Relaxed structures from a DFT study of HF adsorbed on 4H-SiC(0001), with one H on each top Si atom

They can include metastable forms and reference structures, such as a clean host or a free molecule. Learned potentials proposed many of the starting structures, and made any amorphous part.

A slab (C48FH25Si48), relaxed in r2SCAN+rVV10 with the first 36 atoms held:
122
Lattice="10.6518 0 0 -5.3259 9.2248 0 0 0 28" pbc="T T F"
H 0 0 5
H 5.326 0 5
H 2.663 1.537 5
H 7.989 1.537 5
H 0 3.075 5
H 5.326 3.075 5
H -2.663 4.612 5
H 2.663 4.612 5
H 0 6.15 5
H 5.326 6.15 5
H -2.663 7.687 5
H 2.663 7.687 5
C 0 0 6.098
C 5.326 0 6.098
C 2.663 1.537 6.098
C 7.989 1.537 6.098
C 0 3.075 6.098
C 5.326 3.075 6.098
C -2.663 4.612 6.098
C 2.663 4.612 6.098
C 0 6.15 6.098
C 5.326 6.15 6.098
C -2.663 7.687 6.098
C 2.663 7.687 6.098
Si 3.551 0 6.729
Si 8.877 0 6.729
Si 0.888 1.537 6.729
Si 6.213 1.537 6.729
Si -1.775 3.075 6.729
Si 3.551 3.075 6.729
Si 0.888 4.612 6.729
Si 6.213 4.612 6.729
Si -1.775 6.15 6.729
Si 3.551 6.15 6.729
Si -4.438 7.687 6.729
Si 0.888 7.687 6.729
C 3.551 0 8.617
C 8.877 0 8.617
C 0.888 1.537 8.617
C 6.214 1.537 8.617
C -1.775 3.075 8.617
C 3.551 3.075 8.617
C 0.888 4.612 8.617
C 6.214 4.612 8.617
C -1.775 6.15 8.617
C 3.551 6.15 8.617
C -4.438 7.687 8.617
C 0.888 7.687 8.617
Si 0.001 0 9.246
Si 5.326 0 9.246
Si 2.663 1.537 9.246
Si 7.989 1.538 9.246
Si 0 3.075 9.246
Si 5.326 3.075 9.246
Si -2.663 4.612 9.246
Si 2.663 4.612 9.246
Si 0 6.15 9.246
Si 5.326 6.15 9.246
Si -2.663 7.687 9.246
Si 2.663 7.687 9.245
C 0.001 0 11.129
C 5.326 0 11.129
C 2.663 1.537 11.13
C 7.989 1.538 11.129
C 0 3.075 11.129
C 5.326 3.075 11.129
C -2.663 4.612 11.129
C 2.663 4.612 11.129
C 0 6.15 11.129
C 5.326 6.15 11.129
C -2.663 7.687 11.129
C 2.663 7.687 11.129
Si 1.776 0 11.765
Si 7.101 0.001 11.761
Si -0.887 1.538 11.764
Si 4.438 1.538 11.765
Si 1.775 3.075 11.765
Si 7.101 3.075 11.765
Si -0.888 4.612 11.765
Si 4.439 4.612 11.764
Si -3.55 6.15 11.765
Si 1.775 6.149 11.761
Si -0.888 7.687 11.764
Si 4.44 7.687 11.761
C 1.775 0 13.657
C 7.101 0.001 13.655
C -0.887 1.538 13.656
C 4.439 1.537 13.657
C 1.776 3.075 13.656
C 7.102 3.075 13.656
C -0.887 4.613 13.657
C 4.439 4.612 13.655
C -3.55 6.15 13.656
C 1.776 6.149 13.655
C -0.888 7.687 13.656
C 4.439 7.687 13.655
Si 2.663 7.688 14.248
Si 0.001 0.001 14.274
Si 5.324 0 14.274
Si 2.663 1.538 14.276
Si 7.99 1.539 14.274
Si 0.001 3.075 14.275
Si 5.326 3.075 14.276
Si -2.663 4.613 14.275
Si 2.665 4.61 14.275
Si 5.327 6.148 14.275
Si -0.001 6.15 14.274
Si -2.663 7.687 14.275
H 2.652 7.705 15.748
H 2.663 1.538 15.765
H 7.989 1.534 15.764
H 0 3.074 15.765
H 5.326 3.075 15.765
H -2.663 4.613 15.765
H 2.663 4.617 15.764
H 0.006 6.152 15.764
H 5.323 6.152 15.764
H -2.662 7.687 15.765
H 0.004 9.223 15.764
H 5.321 9.221 15.764
H 3.169 6.862 17.172
F 3.472 6.358 17.889

A slab (C48FH25Si48), relaxed in r2SCAN+rVV10 with the first 36 atoms held:
122
Lattice="10.6518 0 0 -5.3259 9.2248 0 0 0 28" pbc="T T F"
H 0 0 5
H 5.326 0 5
H 2.663 1.537 5
H 7.989 1.537 5
H 0 3.075 5
H 5.326 3.075 5
H -2.663 4.612 5
H 2.663 4.612 5
H 0 6.15 5
H 5.326 6.15 5
H -2.663 7.687 5
H 2.663 7.687 5
C 0 0 6.098
C 5.326 0 6.098
C 2.663 1.537 6.098
C 7.989 1.537 6.098
C 0 3.075 6.098
C 5.326 3.075 6.098
C -2.663 4.612 6.098
C 2.663 4.612 6.098
C 0 6.15 6.098
C 5.326 6.15 6.098
C -2.663 7.687 6.098
C 2.663 7.687 6.098
Si 3.551 0 6.729
Si 8.877 0 6.729
Si 0.888 1.537 6.729
Si 6.213 1.537 6.729
Si -1.775 3.075 6.729
Si 3.551 3.075 6.729
Si 0.888 4.612 6.729
Si 6.213 4.612 6.729
Si -1.775 6.15 6.729
Si 3.551 6.15 6.729
Si -4.438 7.687 6.729
Si 0.888 7.687 6.729
C 3.551 0 8.617
C 8.877 0 8.617
C 0.888 1.537 8.617
C 6.214 1.537 8.617
C -1.775 3.075 8.617
C 3.551 3.075 8.617
C 0.888 4.612 8.617
C 6.214 4.612 8.617
C -1.775 6.15 8.617
C 3.551 6.15 8.617
C -4.438 7.687 8.617
C 0.888 7.687 8.617
Si 0 0 9.246
Si 5.326 0 9.246
Si 2.663 1.537 9.246
Si 7.989 1.537 9.245
Si 0 3.075 9.245
Si 5.326 3.075 9.246
Si -2.663 4.612 9.246
Si 2.663 4.612 9.246
Si 0 6.15 9.246
Si 5.326 6.15 9.246
Si -2.663 7.687 9.246
Si 2.663 7.687 9.246
C 0 0 11.129
C 5.326 0 11.13
C 2.663 1.537 11.129
C 7.989 1.537 11.129
C 0 3.075 11.129
C 5.326 3.075 11.129
C -2.663 4.612 11.129
C 2.664 4.612 11.129
C 5.326 6.15 11.13
C 0 6.15 11.129
C -2.663 7.687 11.129
C 2.663 7.687 11.129
Si 1.776 -0.001 11.764
Si 7.101 0 11.765
Si -0.888 1.536 11.761
Si 4.439 1.537 11.765
Si 1.777 3.075 11.761
Si 7.101 3.075 11.764
Si -0.888 4.613 11.762
Si 4.439 4.612 11.765
Si -3.55 6.15 11.765
Si 1.776 6.15 11.764
Si -0.887 7.688 11.765
Si 4.439 7.687 11.765
C 1.776 -0.001 13.656
C 7.102 0 13.657
C -0.888 1.536 13.655
C 4.438 1.537 13.656
C 1.777 3.075 13.655
C 7.101 3.075 13.655
C -0.888 4.613 13.657
C 4.438 4.612 13.657
C -3.55 6.15 13.656
C 1.776 6.15 13.655
C -0.887 7.687 13.656
C 4.439 7.688 13.656
Si 0.001 3.074 14.248
Si 5.326 0 14.276
Si 2.664 1.536 14.274
Si 7.987 1.538 14.274
Si 5.326 3.075 14.275
Si 2.663 4.614 14.274
Si 7.987 4.612 14.275
Si 5.327 6.15 14.276
Si 0.002 6.152 14.275
Si -2.662 7.686 14.277
Si 2.664 7.688 14.275
Si -5.325 9.223 14.274
H 0.011 3.056 15.749
H 0 0.004 15.764
H 5.326 0 15.765
H 2.66 1.54 15.764
H 7.994 1.542 15.764
H 5.327 3.074 15.764
H -2.661 4.608 15.764
H 2.656 4.611 15.764
H 0.003 6.147 15.764
H 5.326 6.15 15.765
H -2.663 7.687 15.766
H 2.663 7.686 15.764
H -0.485 3.95 17.154
F -0.77 4.457 17.876

A slab (C48FH25Si48), relaxed in r2SCAN+rVV10 with the first 36 atoms held:
122
Lattice="10.6518 0 0 -5.3259 9.2248 0 0 0 28" pbc="T T F"
H 0 0 5
H 5.326 0 5
H 2.663 1.537 5
H 7.989 1.537 5
H 0 3.075 5
H 5.326 3.075 5
H -2.663 4.612 5
H 2.663 4.612 5
H 0 6.15 5
H 5.326 6.15 5
H -2.663 7.687 5
H 2.663 7.687 5
C 0 0 6.098
C 5.326 0 6.098
C 2.663 1.537 6.098
C 7.989 1.537 6.098
C 0 3.075 6.098
C 5.326 3.075 6.098
C -2.663 4.612 6.098
C 2.663 4.612 6.098
C 0 6.15 6.098
C 5.326 6.15 6.098
C -2.663 7.687 6.098
C 2.663 7.687 6.098
Si 3.551 0 6.729
Si 8.877 0 6.729
Si 0.888 1.537 6.729
Si 6.213 1.537 6.729
Si -1.775 3.075 6.729
Si 3.551 3.075 6.729
Si 0.888 4.612 6.729
Si 6.213 4.612 6.729
Si -1.775 6.15 6.729
Si 3.551 6.15 6.729
Si -4.438 7.687 6.729
Si 0.888 7.687 6.729
C 3.551 0 8.617
C 8.877 0 8.617
C 0.888 1.537 8.617
C 6.214 1.537 8.617
C -1.775 3.075 8.617
C 3.551 3.075 8.617
C 0.888 4.612 8.617
C 6.214 4.612 8.617
C -1.775 6.15 8.617
C 3.551 6.15 8.617
C -4.438 7.687 8.617
C 0.888 7.687 8.617
Si 0 0 9.246
Si 5.326 0 9.246
Si 2.663 1.537 9.246
Si 7.989 1.538 9.245
Si 0 3.075 9.246
Si 5.326 3.075 9.246
Si -2.663 4.612 9.246
Si 2.663 4.612 9.246
Si 0 6.15 9.246
Si 5.326 6.15 9.246
Si -2.663 7.687 9.246
Si 2.663 7.687 9.246
C 0 0 11.129
C 5.326 0 11.129
C 2.663 1.538 11.129
C 7.989 1.538 11.129
C 0 3.075 11.129
C 5.326 3.075 11.129
C -2.663 4.613 11.129
C 2.663 4.612 11.13
C 5.326 6.15 11.129
C 0 6.15 11.129
C -2.663 7.687 11.13
C 2.663 7.687 11.129
Si 1.776 0 11.765
Si -0.886 1.538 11.761
Si 4.438 1.538 11.764
Si 1.776 3.075 11.765
Si 7.101 3.076 11.762
Si -0.887 4.613 11.764
Si 4.438 4.613 11.765
Si 1.775 6.149 11.765
Si -3.551 6.15 11.765
Si -0.888 7.687 11.765
Si 4.439 7.687 11.764
Si 1.775 9.224 11.761
C 1.775 0 13.656
C 7.101 -0.001 13.655
C -0.887 1.538 13.655
C 4.438 1.537 13.655
C 1.775 3.075 13.657
C 7.101 3.075 13.657
C -0.887 4.613 13.655
C 4.438 4.612 13.656
C -3.551 6.15 13.656
C 1.776 6.15 13.656
C -0.887 7.688 13.657
C 4.439 7.687 13.656
Si 7.989 1.537 14.248
Si 5.324 0.001 14.274
Si 2.663 1.537 14.275
Si 0 3.077 14.274
Si 5.323 3.075 14.275
Si -2.661 4.615 14.275
Si 2.663 4.612 14.276
Si 5.327 6.149 14.277
Si 0 6.15 14.275
Si -2.663 7.687 14.276
Si 2.664 7.686 14.274
Si -5.325 9.223 14.274
H 8 1.52 15.749
H 5.331 0.005 15.764
H 10.649 0.002 15.764
H 2.664 1.537 15.764
H -0.007 3.074 15.764
H 5.327 3.071 15.764
H -2.66 4.609 15.764
H 2.663 4.613 15.765
H 0 6.149 15.765
H 5.326 6.15 15.766
H -2.663 7.688 15.765
H 2.663 7.691 15.764
H 7.477 2.403 17.154
F 7.18 2.904 17.876
